Relaxed crystal structures

Fe7Al4Ge6 (Im-3m), relaxed in r2SCAN:
{"group": "Im-3m", "cell": {"a": 7.698}, "sites": [["Fe", "2a", 0, 0, 0], ["Fe", "12d", 0.25, 0, 0.5], ["Al", "8c", 0.25, 0.25, 0.25], ["Ge", "12e", 0.3031, 0, 0]]}

Y4ScRh6Ge6 (Im-3m), relaxed in r2SCAN:
{"group": "Im-3m", "cell": {"a": 8.503}, "sites": [["Sc", "2a", 0, 0, 0], ["Rh", "12d", 0.25, 0, 0.5], ["Y", "8c", 0.25, 0.25, 0.25], ["Ge", "12e", 0.3361, 0, 0]]}

Sc4Pt7Ge6 (Im-3m), relaxed in r2SCAN:
{"group": "Im-3m", "cell": {"a": 8.28}, "sites": [["Pt", "2a", 0, 0, 0], ["Pt", "12d", 0.25, 0, 0.5], ["Sc", "8c", 0.25, 0.25, 0.25], ["Ge", "12e", 0.3142, 0, 0]]}

Y2Pt3Ge3 (Im-3m), relaxed in r2SCAN:
{"group": "Im-3m", "cell": {"a": 8.586}, "sites": [["Pt", "12d", 0.25, 0, 0.5], ["Y", "8c", 0.25, 0.25, 0.25], ["Ge", "12e", 0.3297, 0, 0]]}

Y4RhPt6Ge6 (Im-3m), relaxed in r2SCAN:
{"group": "Im-3m", "cell": {"a": 8.469}, "sites": [["Rh", "2a", 0, 0, 0], ["Pt", "12d", 0.25, 0, 0.5], ["Y", "8c", 0.25, 0.25, 0.25], ["Ge", "12e", 0.3166, 0, 0]]}

Y4Rh7Ge6 (Im-3m), relaxed in revTPSS:
{"group": "Im-3m", "cell": {"a": 8.302}, "sites": [["Rh", "2a", 0, 0, 0], ["Rh", "12d", 0.25, 0, 0.5], ["Y", "8c", 0.25, 0.25, 0.25], ["Ge", "12e", 0.3206, 0, 0]]}

Y4RhPt6Ge6 (Im-3m), relaxed in revTPSS:
{"group": "Im-3m", "cell": {"a": 8.413}, "sites": [["Rh", "2a", 0, 0, 0], ["Pt", "12d", 0.25, 0, 0.5], ["Y", "8c", 0.25, 0.25, 0.25], ["Ge", "12e", 0.3144, 0, 0]]}

Y4Rh6PtGe6 (Im-3m), relaxed in r2SCAN:
{"group": "Im-3m", "cell": {"a": 8.376}, "sites": [["Pt", "2a", 0, 0, 0], ["Rh", "12d", 0.25, 0, 0.5], ["Y", "8c", 0.25, 0.25, 0.25], ["Ge", "12e", 0.326, 0, 0]]}

Y4ZrRh6Ge6 (Im-3m), relaxed in r2SCAN:
{"group": "Im-3m", "cell": {"a": 8.501}, "sites": [["Zr", "2a", 0, 0, 0], ["Rh", "12d", 0.25, 0, 0.5], ["Y", "8c", 0.25, 0.25, 0.25], ["Ge", "12e", 0.3357, 0, 0]]}

Ni3Al4Ge3 (Im-3m), relaxed in r2SCAN:
{"group": "Im-3m", "cell": {"a": 8.4}, "sites": [["Ni", "12e", 0.3466, 0, 0], ["Ge", "12d", 0.25, 0, 0.5], ["Al", "16f", 0.1605, 0.1605, 0.1605]]}

Ni3Al3Ge4 (Im-3m), relaxed in r2SCAN:
{"group": "Im-3m", "cell": {"a": 8.379}, "sites": [["Ni", "12e", 0.3427, 0, 0], ["Al", "12d", 0.25, 0, 0.5], ["Ge", "16f", 0.1655, 0.1655, 0.1655]]}

Y4RuPt6Ge6 (Im-3m), relaxed in r2SCAN:
{"group": "Im-3m", "cell": {"a": 8.443}, "sites": [["Ru", "2a", 0, 0, 0], ["Pt", "12d", 0.25, 0, 0.5], ["Y", "8c", 0.25, 0.25, 0.25], ["Ge", "12e", 0.3136, 0, 0]]}

Y4Rh7Ge6 (Cmmm), relaxed in r2SCAN:
{"group": "Cmmm", "cell": {"a": 11.7, "b": 8.306, "c": 6.007}, "sites": [["Rh", "2a", 0, 0, 0], ["Rh", "8o", 0.3748, 0, 0.2612], ["Rh", "4f", 0.25, 0.25, 0.5], ["Y", "4e", 0.25, 0.25, 0], ["Y", "4j", 0, 0.2496, 0.5], ["Ge", "4i", 0, 0.33, 0], ["Ge", "8o", 0.1614, 0, 0.2958]]}

Y4Rh7Ge6 (I4/mmm), relaxed in r2SCAN:
{"group": "I4/mmm", "cell": {"a": 4.062, "c": 36.715}, "sites": [["Rh", "2a", 0, 0, 0], ["Rh", "8g", 0, 0.5, 0.1081], ["Rh", "4d", 0, 0.5, 0.25], ["Y", "4e", 0, 0, 0.4555], ["Y", "4e", 0, 0, 0.1792], ["Ge", "4e", 0, 0, 0.0689], ["Ge", "4e", 0, 0, 0.3551], ["Ge", "4e", 0, 0, 0.2866]]}

Y4Rh7Ge6 (C2/m), relaxed in r2SCAN:
{"group": "C2/m", "cell": {"a": 36.372, "b": 4.081, "c": 4.088, "beta": 92.61}, "sites": [["Rh", "2a", 0, 0, 0], ["Rh", "4i", 0.6072, 0, 0.1884], ["Rh", "4i", 0.1072, 0, 0.6879], ["Rh", "4i", 0.25, 0, 0.7496], ["Y", "4i", 0.5429, 0, 0.6858], ["Y", "4i", 0.1784, 0, 0.2188], ["Ge", "4i", 0.068, 0, 0.1766], ["Ge", "4i", 0.6442, 0, 0.7046], ["Ge", "4i", 0.7134, 0, 0.7358]]}
